Relaxed surfaces of PtS2Ca2O2H2 (C2/m)

Miller indices refer to the conventional cell with roughly a = 10.3 Å, b = 3.7 Å, c = 7.2 Å, beta = 97.0°. A slab's termination, or an adsorbate's site, needn't be the most stable one. Unless it was free, the lattice is the bulk crystal's, which may come from another functional.

A (20-1) slab (6 Ca, 6 H, 6 O, 3 Pt and 6 S atoms), relaxed in r2SCAN with the first 9 atoms held:
27
Lattice="3.6562 0 0 1.8281 8.2522 0 0 0 26.9083" pbc="T T F"
S 1.828 5.257 11.984
H 3.656 3.019 12.132
Ca 3.656 0.035 12.798
O 3.656 2.352 12.826
Pt 3.656 5.582 13.454
O 1.828 0.561 14.083
Ca 1.828 2.877 14.11
H 3.656 8.145 14.776
S 1.828 5.907 14.925
H 1.828 5.38 7.48
S 3.656 8.044 7.48
O 1.828 4.813 8.259
Ca 1.828 2.517 8.642
Pt 1.828 8.201 8.985
Ca 3.656 5.546 9.551
O 3.656 3.205 9.756
S 1.828 0.209 10.488
H 3.656 2.565 10.478
H 1.828 0.347 16.43
S 3.656 2.703 16.42
O 3.656 7.959 17.152
Ca 3.656 5.619 17.357
Pt 1.828 2.963 17.923
Ca 3.656 0.395 18.267
O 1.828 6.351 18.649
S 3.656 3.12 19.428
H 1.828 5.784 19.428

A (201) slab (6 Ca, 6 H, 6 O, 3 Pt and 6 S atoms), relaxed in r2SCAN with the first 11 atoms held:
27
Lattice="3.6562 0 0 -1.8281 9.4092 0 0 0 26.6582" pbc="T T F"
H 0 8.032 11.301
H 1.828 0.503 11.434
Ca 0 2.34 12.181
O 1.828 0.956 12.283
S 1.828 4.483 13.183
Pt 0 5.982 13.329
S 1.828 7.481 13.475
O 0 1.598 14.375
Ca 1.828 0.214 14.477
H 0 2.051 15.225
H 0 3.931 15.357
H 1.828 6.471 7.616
O 1.828 7.263 8.162
Ca 0 8.565 8.527
S 0 1.202 9.314
Pt 1.828 2.72 9.327
S 0 4.217 9.336
Ca 1.828 6.118 10.518
O 0 7.535 10.479
Ca 1.828 5.845 16.14
O 0 4.428 16.179
S 1.828 1.352 17.344
S 0 7.747 17.322
Pt 1.828 9.243 17.331
Ca 0 3.398 18.131
O 1.828 4.701 18.496
H 1.828 5.493 19.042

A (31-1) slab (10 Ca, 10 H, 10 O, 5 Pt and 10 S atoms), relaxed in r2SCAN:
45
Lattice="7.5644 0 0 -3.3262 7.3129 0 0 0 25.9525" pbc="T T F"
H 5.585 1.5 7.351
H 2.167 3.107 7.667
S 4.212 5.12 7.775
O 1.346 2.642 7.863
Ca 0.692 0.551 8.023
O 6.266 1.734 7.989
Ca -0.473 3.896 8.367
S 0.09 6.875 8.366
Pt 2.202 5.819 8.485
H 2.709 2.505 9.714
Ca 5.253 1.28 10.047
O 3.404 2.583 10.383
O -1.442 3.383 10.374
S 1.27 5.293 10.481
Pt -0.653 6.581 10.626
S 0.641 0.534 10.785
Ca 4.265 4.69 10.765
H -0.744 3.673 10.97
Ca 2.591 1.986 12.457
H -0.012 2.921 12.59
O 3.485 4.085 12.865
S -1.268 6.151 12.871
Pt 0 0 12.976
S 5.507 1.162 13.082
O 0.753 3.228 13.088
H 4.25 4.392 13.363
Ca 1.647 5.327 13.495
H 4.983 3.64 14.983
Ca -0.027 2.623 15.187
S 3.598 6.779 15.167
Pt 4.891 0.732 15.326
S 2.968 2.019 15.471
O 5.681 3.93 15.579
O 0.835 4.73 15.57
Ca -1.015 6.032 15.905
H 1.529 4.808 16.239
Pt 2.036 1.494 17.468
S 4.148 0.438 17.586
Ca 4.711 3.416 17.585
Ca 3.547 6.762 17.929
O -2.027 5.579 17.963
O 2.892 4.671 18.089
S 0.026 2.193 18.178
H 2.072 4.206 18.286
H -1.347 5.813 18.601

A (100) slab (6 Ca, 6 H, 6 O, 3 Pt and 6 S atoms), relaxed in r2SCAN:
27
Lattice="3.6562 0 0 0 7.1536 0 0 0 29.748" pbc="T T F"
H 1.828 3.93 8.041
S 0 6.133 8.143
O 1.828 3.002 8.304
Ca 0 1.802 8.465
Pt 1.828 6.73 9.538
H 1.828 3.505 10.194
S 0 0.282 10.903
O 1.828 3.613 11.162
Ca 0 4.775 11.949
Ca 1.828 1.756 12.657
O 0 2.953 13.328
S 1.828 5.913 14.019
H 0 2.842 14.284
Pt 0 0 14.874
H 0 4.311 15.464
S 1.828 1.241 15.729
O 0 4.2 16.42
Ca 1.828 5.398 17.091
Ca 0 2.379 17.799
O 1.828 3.541 18.586
S 0 6.871 18.845
H 1.828 3.649 19.554
Pt 1.828 0.423 20.21
Ca 0 5.351 21.283
O 1.828 4.152 21.444
S 0 1.02 21.605
H 1.828 3.223 21.707

A (023) slab (16 Ca, 16 H, 16 O, 8 Pt and 16 S atoms), relaxed in r2SCAN with the first 28 atoms held:
72
Lattice="9.9084 0 0 -4.4475 9.4228 0 0 0 27.399" pbc="T T F"
Pt 6.673 4.234 11.531
H 2.135 0.811 11.847
Ca 3.408 4.849 11.761
O 2.691 0.036 11.98
S 9.167 0.862 12.163
S 5.39 2.416 12.344
O 1.959 3.243 12.527
H 2.515 2.468 12.661
Ca -3.207 7.853 12.747
Pt 3.437 8.468 12.977
Ca 0.172 9.082 13.206
H -1.101 5.044 13.293
O -0.545 4.27 13.426
S 5.932 5.096 13.609
S 2.154 6.65 13.79
O -1.277 7.477 13.973
H -0.721 6.702 14.106
Ca 7.914 2.664 14.193
Pt 4.649 3.279 14.422
Ca 1.384 3.893 14.652
H -4.337 9.278 14.738
O -3.781 8.504 14.872
S 2.696 9.33 15.055
S 3.366 1.461 15.236
O -0.065 2.288 15.419
H 0.491 1.513 15.552
Ca 4.678 6.898 15.638
Pt 1.413 7.512 15.868
H 2.37 6.147 6.458
O 2.767 5.716 7.215
H 5.206 1.602 8.148
S -3.216 8.033 8.371
Ca 2.073 4.022 8.486
Ca 4.387 6.417 8.549
O 5.156 0.944 8.843
Pt -2.617 5.869 8.892
S 1.251 1.683 9.413
S 7.521 3.557 9.399
H 4.82 3.839 9.519
O 4.022 4.386 9.509
Ca -1.019 9.304 9.783
Pt 5.517 9.22 10.1
O 1.448 5.126 10.346
H 0.892 5.911 10.315
Ca 6.782 0.879 10.354
S 4.099 7.56 10.95
S -1.909 6.05 10.978
O 0.834 8.643 11.029
H 1.396 7.862 11.07
Ca 0.022 3.546 11.28
Ca -1.844 8.2 16.119
H 6.691 3.884 16.329
O 7.252 3.103 16.37
S 3.987 4.187 16.449
S 0.087 5.696 16.421
Ca 5.752 1.445 17.045
H -2.714 5.835 17.084
O 6.639 6.62 17.053
Pt 2.569 2.527 17.299
Ca -0.803 2.442 17.617
O 4.064 7.361 17.89
H 3.266 7.907 17.88
S 1.374 0.64 17.986
S 0.566 8.189 18
Pt 0.795 5.877 18.507
O 7.378 1.38 18.556
Ca 3.7 5.329 18.85
Ca 6.013 7.725 18.913
S 1.394 3.714 19.028
H 7.328 0.722 19.251
O 5.319 6.03 20.184
H 5.717 5.6 20.941

A (001) slab (4 Ca, 4 H, 4 O, 2 Pt and 4 S atoms), relaxed in r2SCAN:
18
Lattice="3.6562 0 0 -1.8281 5.2098 0 0 0 28.2984" pbc="T T F"
H 1.828 4.223 6.718
O 1.828 3.616 7.461
Ca 0 3.352 8.679
S 1.828 1.056 9.542
Pt 1.828 5.197 10.608
S 0 4.12 11.664
Ca 1.828 1.95 12.592
H 0 0.18 13.489
O 0 1.119 13.699
O 1.828 3.11 14.599
H 1.828 4.05 14.809
Ca 0 2.279 15.707
S 1.828 0.11 16.634
Pt 1.828 4.242 17.691
S 0 3.173 18.757
Ca 1.828 0.878 19.62
O 0 0.613 20.837
H 0 0.006 21.58

A (11-1) slab (16 Ca, 16 H, 16 O, 8 Pt and 16 S atoms), relaxed in r2SCAN with the first 30 atoms held:
72
Lattice="8.0338 0 0 2.9358 10.6451 0 0 0 27.6463" pbc="T T F"
O 7.103 2.605 11.578
O 8.571 7.927 11.578
H 7.181 1.665 11.774
H 8.648 6.988 11.774
Ca 5.478 4.192 12.034
Ca 6.946 9.515 12.034
Ca 0.982 3.521 12.456
Ca 2.449 8.844 12.456
H 5.845 0.725 12.716
H 7.313 6.048 12.716
O 7.39 5.108 12.912
O 8.858 10.431 12.912
S 1.451 0.411 12.994
S 2.919 5.733 12.994
Pt 3.328 1.594 13.823
Pt 4.796 6.916 13.823
S 5.205 2.777 14.653
O 8.767 3.402 14.735
S 6.673 8.099 14.653
O 10.235 8.724 14.735
H 0.811 2.462 14.931
H 2.279 7.785 14.931
Ca 7.142 4.989 15.19
Ca 8.61 10.312 15.19
Ca 2.646 4.318 15.613
Ca 4.113 9.64 15.613
H 7.509 1.522 15.872
H 8.977 6.845 15.872
O 7.587 0.583 16.068
O 9.054 5.905 16.068
H 5.1 1.141 7.585
H 7.102 6.092 7.579
O 5.178 1.866 8.207
O 6.943 6.8 8.2
Pt 3.364 9.653 8.244
S 1.436 1.16 8.294
S 3.12 7.301 8.345
Ca 3.551 3.16 9.028
Ca 5.582 8.21 9.042
Ca 7.057 2.512 9.268
Ca 8.696 7.623 9.337
H 5.738 5.08 9.376
H 7.441 10.381 9.378
O 5.51 4.202 9.708
O 7.287 9.476 9.674
S 1.443 4.868 9.907
S 10.57 10.42 10.141
Pt 3.174 6.32 10.623
Pt 1.587 0.829 10.691
S 3.632 1.831 11.475
S 5.069 7.349 11.551
S 3.055 1.161 16.096
S 4.492 6.679 16.171
Pt 4.949 2.19 17.024
Pt 6.537 7.681 16.956
S 8.523 8.735 17.506
S 6.681 3.642 17.74
O 2.614 4.308 17.938
O 3.772 9.679 17.972
Ca 7.461 0.887 18.309
H 2.385 3.43 18.27
H 3.618 8.774 18.268
Ca 9.1 5.998 18.379
Ca 2.542 0.3 18.604
Ca 4.572 5.35 18.619
S 5.004 1.209 19.302
O 1.181 1.71 19.446
O 2.945 6.644 19.439
S 6.688 7.35 19.353
Pt 7.695 9.502 19.402
H 1.022 2.418 20.068
H 3.024 7.369 20.061

A (22-3) slab (32 Ca, 32 H, 32 O, 16 Pt and 32 S atoms), relaxed in r2SCAN with the first 54 atoms held:
144
Lattice="11.0425 0 0 0.039 17.1741 0 0 0 26.4077" pbc="T T F"
Ca 0.024 4.927 11.191
Ca 5.545 4.927 11.191
S 2.604 9.888 11.24
S 8.125 9.888 11.24
H 3.268 6.306 11.627
H 8.79 6.306 11.627
O 4.153 6.661 11.76
O 9.674 6.661 11.76
Pt 0.964 11.51 11.78
Pt 6.486 11.51 11.78
O 3.297 16.359 11.801
O 8.818 16.359 11.801
H 4.182 16.714 11.934
H 9.703 16.714 11.934
S 4.846 13.132 12.321
S 10.367 13.132 12.321
Ca 1.866 0.919 12.37
Ca 7.387 0.919 12.37
Ca 2.198 14.488 12.614
Ca 7.72 14.488 12.614
S 4.74 2.276 12.663
S 10.261 2.276 12.663
H 5.443 15.867 13.05
H 10.964 15.867 13.05
Pt 3.1 3.897 13.204
Pt 8.621 3.897 13.204
O 5.433 8.746 13.224
O 10.954 8.746 13.224
O 0.807 16.222 13.183
O 6.328 16.222 13.183
H 0.796 9.101 13.358
H 6.317 9.101 13.358
S 1.461 5.519 13.744
S 6.982 5.519 13.744
Ca 4.041 10.48 13.793
Ca 9.562 10.48 13.793
Ca 4.334 6.876 14.038
Ca 9.856 6.876 14.038
S 1.393 11.837 14.087
S 6.914 11.837 14.087
H 2.058 8.255 14.474
H 7.579 8.255 14.474
O 2.047 1.134 14.648
O 7.568 1.134 14.648
O 2.943 8.61 14.607
O 8.464 8.61 14.607
Pt 5.275 13.459 14.627
Pt 10.796 13.459 14.627
H 2.932 1.489 14.781
H 8.453 1.489 14.781
Ca 0.655 2.868 15.217
Ca 6.177 2.868 15.217
S 3.636 15.08 15.168
S 9.157 15.08 15.168
H 3 5.579 6.521
H 8.896 4.046 6.866
O 2.27 5.232 7.035
O 8.225 4.337 7.485
S 9.551 1.268 8.069
Ca 1.064 6.802 8.125
H 10.556 14.212 8.079
Pt 0.851 0.904 8.168
S 3.165 1.104 8.247
S 3.723 8.061 8.22
S 9.493 8.122 8.152
H 5.379 13.795 8.223
Ca 1.826 3.581 8.34
H 10.212 4.494 8.527
H 4.938 4.788 8.453
Ca 7.524 6.159 8.506
Ca 7.074 2.715 8.558
O 9.791 14.221 8.655
O 4.664 13.989 8.83
O 5.774 4.621 8.9
O 0.019 4.821 8.855
Pt 2.368 9.631 9.034
Pt 7.988 9.57 9.045
S 6.245 11.123 9.432
S 0.657 11.258 9.449
Ca 8.772 16.02 9.507
Ca 3.717 15.852 9.581
Ca 3.497 12.369 9.809
Ca 8.98 12.489 9.75
S 5.965 0.454 9.863
H 1.334 14.054 10
H 6.665 14.046 10.086
S 0.282 0.18 10.17
Pt 4.126 1.897 10.328
O 2.233 14.219 10.304
O 7.581 14.225 10.339
Pt 9.796 1.896 10.393
O 1.152 6.832 10.408
O 6.759 6.815 10.551
H 2.012 7.214 10.608
S 8.314 3.737 10.847
Ca 5.196 8.507 10.833
S 2.65 3.625 10.928
Ca 10.749 8.549 10.906
H 7.427 7.314 11.037
H 4.294 0.48 15.371
S 9.071 4.169 15.479
Ca 1.011 16.42 15.502
S 3.408 4.058 15.561
Ca 6.565 16.462 15.574
H 9.709 0.58 15.799
O 4.963 0.98 15.856
O 10.57 0.963 16
Pt 1.925 5.899 16.014
Pt 7.596 5.898 16.079
O 4.18 10.743 16.068
O 9.527 10.75 16.103
S 0.397 7.615 16.237
H 5.096 10.923 16.322
H 10.427 10.915 16.408
S 5.757 7.34 16.545
Ca 8.263 12.599 16.599
Ca 2.781 12.48 16.657
Ca 8.044 9.116 16.827
Ca 2.988 8.949 16.901
S 0.061 13.711 16.958
S 5.516 13.845 16.976
Pt 9.392 15.338 17.373
Pt 3.772 15.399 17.363
O 5.947 3.173 17.508
O 0.66 2.974 17.552
O 7.097 10.98 17.578
Ca 4.647 5.08 17.85
O 1.97 10.748 17.752
Ca 4.197 1.635 17.902
H 1.51 3.301 17.88
H 6.784 3.006 17.954
Ca 9.896 4.213 18.068
S 8.557 6.691 18.16
Pt 10.87 6.89 18.24
H 6.382 11.174 18.185
S 8.037 16.908 18.188
Ca 10.657 0.993 18.283
S 2.17 6.527 18.338
H 1.205 10.756 18.329
S 2.268 16.847 18.255
O 3.497 3.457 18.923
O 9.451 2.562 19.373
H 2.826 3.749 19.542
H 8.721 2.216 19.887
